Relaxed structures from a DFT study of the CsCl-type NiAl(110) / 4 atomic planes of W2N (fcc metal with ordered N in half of its octahedral holes)(001) / CsCl-type NiAl(110) junction

They can include metastable forms and reference structures, such as a clean host or a free molecule. Learned potentials proposed many of the starting structures, and made any amorphous part.

The stack (30 Al, 8 N, 30 Ni and 16 W atoms), relaxed in r2SCAN under constraints:
84
Lattice="4.1294 0 0 0 8.5864 0 0 0 40" pbc="T T F"
Ni 2.065 0 6.5
Al 0 1.431 6.5
Ni 2.065 2.862 6.5
Al 0 4.293 6.5
Ni 2.065 5.724 6.5
Al 0 7.155 6.5
Ni 0 0 8.519
Al 2.065 1.431 8.519
Ni 0 2.862 8.519
Al 2.065 4.293 8.519
Ni 0 5.724 8.519
Al 2.065 7.155 8.519
Al 4.126 1.434 10.544
Ni 2.061 2.884 10.542
Al 4.127 4.3 10.52
Ni 2.063 5.724 10.533
Al 4.127 7.151 10.518
Ni 2.062 8.57 10.541
Al 2.059 1.438 12.511
Ni 4.12 2.954 12.542
Ni 4.126 5.728 12.516
Ni 4.12 8.502 12.536
Al 2.059 4.348 12.619
Al 2.058 7.108 12.609
Al 4.127 1.432 14.394
Ni 2.058 0.003 14.513
Ni 2.061 2.873 14.518
Al 4.12 4.286 14.633
Al 4.12 7.168 14.614
Ni 2.047 5.728 15.05
W 2.028 3.714 16.939
W 2.028 7.771 16.883
W 4.075 1.465 17.047
N 4.093 3.608 16.958
W 4.087 5.769 17.043
N 4.092 7.929 17.013
W 2.018 1.469 18.713
W 2.022 5.75 18.816
W 4.089 3.634 19.044
N 2.024 7.928 19.032
N 2.024 3.595 19.114
W 4.089 7.883 19.093
W 4.086 1.436 20.95
N 2.022 1.475 20.882
W 4.086 5.774 20.904
N 2.022 5.727 20.96
W 2.024 7.905 21.177
W 2.026 3.598 21.282
W 4.095 3.606 22.949
N 4.085 1.464 23.035
N 4.085 5.73 22.986
W 4.088 7.888 22.951
W 2.021 1.349 23.057
W 2.02 5.878 23.107
Ni 2.01 7.906 24.942
Al 4.071 0.744 25.372
Al 4.071 6.448 25.371
Ni 2.004 2.152 25.489
Ni 2.005 5.02 25.469
Al 4.068 3.593 25.602
Al 2.006 0.677 27.382
Al 2.006 6.502 27.379
Ni 4.073 2.075 27.457
Al 2.006 3.594 27.484
Ni 4.072 5.114 27.455
Ni 4.069 7.882 27.479
Al 4.069 0.725 29.476
Ni 2.004 2.144 29.452
Al 4.069 3.594 29.45
Ni 2.004 5.044 29.454
Al 4.068 6.461 29.476
Ni 2.004 7.886 29.461
Al 2.003 0.732 31.475
Ni 4.068 2.164 31.475
Al 2.003 3.595 31.475
Ni 4.068 5.026 31.475
Al 2.003 6.457 31.475
Ni 4.068 7.888 31.475
Al 4.068 0.732 33.494
Ni 2.003 2.164 33.494
Al 4.068 3.595 33.494
Ni 2.003 5.026 33.494
Al 4.068 6.457 33.494
Ni 2.003 7.888 33.494

The stack (30 Al, 8 N, 30 Ni and 16 W atoms), relaxed in r2SCAN under constraints:
84
Lattice="4.1294 0 0 0 8.5864 0 0 0 40" pbc="T T F"
Ni 2.065 0 6.5
Al 0 1.431 6.5
Ni 2.065 2.862 6.5
Al 0 4.293 6.5
Ni 2.065 5.724 6.5
Al 0 7.155 6.5
Ni 0 0 8.519
Al 2.065 1.431 8.519
Ni 0 2.862 8.519
Al 2.065 4.293 8.519
Ni 0 5.724 8.519
Al 2.065 7.155 8.519
Ni 2.064 0.034 10.534
Al 0.001 1.432 10.524
Ni 2.066 2.837 10.537
Al 0.001 4.277 10.515
Ni 2.067 5.714 10.544
Al 0.001 7.171 10.537
Ni 0.003 2.831 12.529
Ni 4.125 5.665 12.496
Al 2.067 7.2 12.499
Ni 0.001 0.105 12.564
Al 2.065 4.225 12.561
Al 2.067 1.461 12.677
Ni 2.066 5.72 14.414
Al 0.007 7.127 14.39
Al 0.001 4.32 14.527
Ni 2.076 8.522 14.632
Al 0.003 1.429 14.706
Ni 2.062 3.005 15.012
W 2.051 5.17 16.796
W 2.054 1.1 16.931
N 4.12 1.087 16.919
W 4.114 3.232 17.024
N 4.115 5.398 17.038
W 4.109 7.508 17.009
W 2.049 7.488 18.681
W 2.051 3.201 18.808
W 4.114 1.097 19.005
N 2.049 5.382 18.965
N 2.049 1.041 19.095
W 4.115 5.344 19.103
W 4.114 3.21 20.832
N 2.051 7.513 20.842
W 4.115 7.458 20.933
N 2.05 3.174 20.979
W 2.049 5.353 21.134
W 2.049 1.068 21.256
W 4.117 1.047 22.93
N 4.114 3.155 22.896
W 4.115 5.322 22.914
W 2.047 7.46 23.006
N 4.111 7.466 23.02
W 2.049 3.384 23.151
Ni 2.044 5.563 24.93
Al 4.106 7.15 25.226
Ni 2.033 0.067 25.292
Al 4.107 4.258 25.415
Al 4.103 1.455 25.545
Ni 2.041 2.858 25.531
Al 2.044 7.121 27.253
Al 2.044 1.376 27.439
Ni 4.113 2.912 27.444
Al 2.045 4.356 27.379
Ni 4.108 5.752 27.405
Ni 4.11 8.475 27.371
Al 4.113 1.408 29.4
Ni 2.047 2.865 29.392
Al 4.113 4.304 29.421
Ni 2.049 5.744 29.399
Al 4.114 7.148 29.412
Ni 2.05 8.544 29.402
Al 2.054 1.424 31.417
Ni 4.119 2.855 31.417
Al 2.054 4.286 31.417
Ni 4.119 5.717 31.417
Al 2.054 7.148 31.417
Ni 4.119 8.58 31.417
Al 4.119 1.424 33.436
Ni 2.054 2.855 33.436
Al 4.119 4.286 33.436
Ni 2.054 5.717 33.436
Al 4.119 7.148 33.436
Ni 2.054 8.58 33.436

The stack (30 Al, 8 N, 30 Ni and 16 W atoms), relaxed in r2SCAN under constraints:
84
Lattice="4.1294 0 0 0 8.5864 0 0 0 40" pbc="T T F"
Ni 2.065 0 6.5
Al 0 1.431 6.5
Ni 2.065 2.862 6.5
Al 0 4.293 6.5
Ni 2.065 5.724 6.5
Al 0 7.155 6.5
Ni 0 0 8.519
Al 2.065 1.431 8.519
Ni 0 2.862 8.519
Al 2.065 4.293 8.519
Ni 0 5.724 8.519
Al 2.065 7.155 8.519
Al 0 1.416 10.537
Ni 2.064 2.872 10.544
Al 0 4.31 10.515
Ni 2.065 5.75 10.537
Al 0 7.154 10.524
Ni 2.066 8.552 10.534
Al 2.064 1.385 12.498
Ni 0.003 2.921 12.495
Ni 4.128 5.757 12.529
Al 2.066 4.362 12.559
Ni 0 8.481 12.564
Al 2.064 7.126 12.679
Al 4.127 1.46 14.39
Ni 2.065 2.866 14.411
Al 0.001 4.266 14.525
Ni 2.059 0.068 14.636
Al 0 7.157 14.708
Ni 2.068 5.576 15.012
W 2.075 3.408 16.794
N 0.007 7.491 16.918
W 2.073 7.48 16.931
W 0.015 1.07 17.008
N 0.011 3.179 17.037
W 0.012 5.346 17.023
W 2.076 1.091 18.681
W 2.076 5.376 18.807
N 2.076 3.196 18.964
W 0.012 7.48 19.005
W 0.011 3.234 19.103
N 2.077 7.537 19.094
N 2.076 1.065 20.841
W 0.012 5.368 20.831
W 0.011 1.12 20.932
N 2.076 5.404 20.977
W 2.077 3.225 21.133
W 2.077 7.509 21.255
W 0.011 3.256 22.913
N 0.012 5.422 22.895
W 0.009 7.531 22.929
N 0.015 1.112 23.018
W 2.079 1.118 23.005
W 2.077 5.194 23.15
Ni 2.081 3.014 24.928
Al 0.018 1.425 25.224
Ni 2.088 8.506 25.289
Al 0.018 4.318 25.415
Ni 2.083 5.717 25.53
Al 0.02 7.12 25.544
Al 2.081 1.454 27.251
Ni 0.016 0.101 27.37
Ni 0.017 2.822 27.404
Al 2.08 4.219 27.378
Ni 0.014 5.663 27.443
Al 2.082 7.199 27.437
Ni 2.077 0.031 29.401
Al 0.013 1.427 29.41
Ni 2.078 2.83 29.398
Al 0.014 4.271 29.42
Ni 2.08 5.709 29.391
Al 0.014 7.167 29.399
Al 2.075 1.426 31.416
Ni 0.01 2.857 31.416
Al 2.075 4.288 31.416
Ni 0.01 5.719 31.416
Al 2.075 7.15 31.416
Ni 0.01 8.581 31.416
Al 0.01 1.426 33.435
Ni 2.075 2.857 33.435
Al 0.01 4.288 33.435
Ni 2.075 5.719 33.435
Al 0.01 7.15 33.435
Ni 2.075 8.581 33.435

The stack (30 Al, 8 N, 30 Ni and 16 W atoms), relaxed in r2SCAN under constraints:
84
Lattice="4.1294 0 0 0 8.5864 0 0 0 40" pbc="T T F"
Ni 2.065 0 6.5
Al 0 1.431 6.5
Ni 2.065 2.862 6.5
Al 0 4.293 6.5
Ni 2.065 5.724 6.5
Al 0 7.155 6.5
Ni 0 0 8.519
Al 2.065 1.431 8.519
Ni 0 2.862 8.519
Al 2.065 4.293 8.519
Ni 0 5.724 8.519
Al 2.065 7.155 8.519
Al 0.005 1.435 10.543
Ni 2.068 2.884 10.54
Al 0.004 4.297 10.518
Ni 2.07 5.718 10.532
Al 0.005 7.148 10.516
Ni 2.07 8.571 10.542
Al 2.074 1.442 12.509
Ni 0.008 2.955 12.544
Ni 0.01 5.718 12.511
Ni 0.007 8.503 12.529
Al 2.074 4.341 12.626
Al 2.073 7.1 12.598
Al 0.014 1.423 14.39
Ni 2.08 2.862 14.534
Ni 2.076 8.579 14.488
Al 0.01 4.285 14.639
Al 0.009 7.163 14.593
Ni 2.069 5.744 15.051
W 2.058 7.8 16.877
W 4.113 1.515 17.039
W 2.059 3.74 16.95
N 4.124 3.657 16.955
W 4.12 5.811 17.036
N 4.122 7.978 16.985
W 2.054 1.513 18.707
W 2.056 5.789 18.806
N 2.056 7.971 19.028
N 2.055 3.639 19.141
W 4.121 3.681 19.054
W 4.121 7.934 19.065
N 2.056 1.532 20.865
W 4.121 1.492 20.913
N 2.056 5.764 20.939
W 4.121 5.805 20.879
W 2.058 7.955 21.166
W 2.058 3.644 21.324
W 2.058 1.358 23.019
N 4.123 1.512 23.017
W 4.121 3.658 23.042
N 4.124 5.782 22.978
W 4.124 7.943 23.021
W 2.059 5.989 23.061
Ni 0.003 1.019 25.113
Ni 4.127 6.237 25.096
Al 2.066 7.932 25.136
Al 2.067 2.291 25.514
Al 2.065 4.974 25.505
Ni 0.001 3.632 25.563
Al 0.006 7.926 27.161
Ni 2.072 0.668 27.377
Al 0.006 2.129 27.408
Al 0.006 5.139 27.403
Ni 2.072 6.592 27.381
Ni 2.072 3.64 27.484
Ni 0.011 0.721 29.38
Al 2.075 2.174 29.401
Ni 0.01 3.635 29.374
Al 2.075 5.094 29.404
Ni 0.011 6.544 29.379
Al 2.076 7.927 29.403
Ni 2.079 0.772 31.403
Al 0.015 2.203 31.403
Ni 2.079 3.634 31.403
Al 0.015 5.065 31.403
Ni 2.079 6.496 31.403
Al 0.015 7.927 31.403
Ni 0.015 0.772 33.422
Al 2.079 2.203 33.422
Ni 0.015 3.634 33.422
Al 2.079 5.065 33.422
Ni 0.015 6.496 33.422
Al 2.079 7.927 33.422

One of the parted halves (15 Al, 8 N, 15 Ni and 16 W atoms), relaxed in r2SCAN with the first 12 atoms held:
54
Lattice="4.1294 0 0 0 8.5864 0 0 0 40" pbc="T T F"
Ni 2.065 0 6.5
Al 0 1.431 6.5
Ni 2.065 2.862 6.5
Al 0 4.293 6.5
Ni 2.065 5.724 6.5
Al 0 7.155 6.5
Ni 0 0 8.519
Al 2.065 1.431 8.519
Ni 0 2.862 8.519
Al 2.065 4.293 8.519
Ni 0 5.724 8.519
Al 2.065 7.155 8.519
Al 0 1.418 10.539
Ni 2.065 2.874 10.545
Al 0 4.306 10.515
Ni 2.065 5.742 10.536
Al 0 7.151 10.521
Ni 2.065 8.554 10.535
Al 2.065 1.396 12.5
Ni 0.001 2.928 12.507
Ni 0 5.746 12.522
Al 2.065 4.356 12.575
Ni 0.001 8.479 12.557
Al 2.065 7.12 12.663
Al 0 1.446 14.383
Ni 2.065 2.866 14.428
Al 0 4.263 14.547
Ni 2.064 0.055 14.601
Al 0.001 7.152 14.68
Ni 2.065 5.587 15.02
N 0.001 3.284 16.947
W 2.065 3.442 16.894
W 2.066 7.544 16.92
N 0.001 7.599 16.929
W 0.002 1.152 17.03
W 0.002 5.454 17.034
W 2.066 1.177 18.689
W 2.067 5.456 18.756
W 0.001 3.315 19.027
W 0.002 7.579 19.023
N 2.066 3.298 19.075
N 2.067 7.613 19.086
N 2.066 1.158 20.891
N 2.066 5.454 20.915
W 0.002 1.157 21.015
W 0.001 5.457 21.013
W 2.066 3.304 21.248
W 2.066 7.603 21.253
W 0.001 3.3 22.903
W 0.001 7.603 22.909
W 2.066 1.162 22.96
W 2.066 5.452 22.969
N 0.001 1.158 23.258
N 0.001 5.45 23.252

One of the parted halves (15 Al and 15 Ni atoms), relaxed in r2SCAN with the first 12 atoms held:
30
Lattice="4.1294 0 0 0 8.5864 0 0 0 40" pbc="T T F"
Al 2.075 1.426 31.416
Ni 0.01 2.857 31.416
Al 2.075 4.288 31.416
Ni 0.01 5.719 31.416
Al 2.075 7.15 31.416
Ni 0.01 8.581 31.416
Al 0.01 1.426 33.435
Ni 2.075 2.857 33.435
Al 0.01 4.288 33.435
Ni 2.075 5.719 33.435
Al 0.01 7.15 33.435
Ni 2.075 8.581 33.435
Al 0.021 1.426 25.305
Al 0.021 4.288 25.305
Al 0.021 7.15 25.305
Ni 2.086 2.857 25.463
Ni 2.086 5.719 25.463
Ni 2.086 8.581 25.463
Al 2.086 1.426 27.376
Ni 0.022 2.857 27.406
Al 2.086 4.288 27.376
Ni 0.021 5.719 27.405
Al 2.086 7.15 27.376
Ni 0.022 8.581 27.406
Al 0.016 1.426 29.406
Ni 2.081 2.857 29.396
Al 0.016 4.288 29.405
Ni 2.081 5.719 29.396
Al 0.016 7.15 29.406
Ni 2.081 8.581 29.396
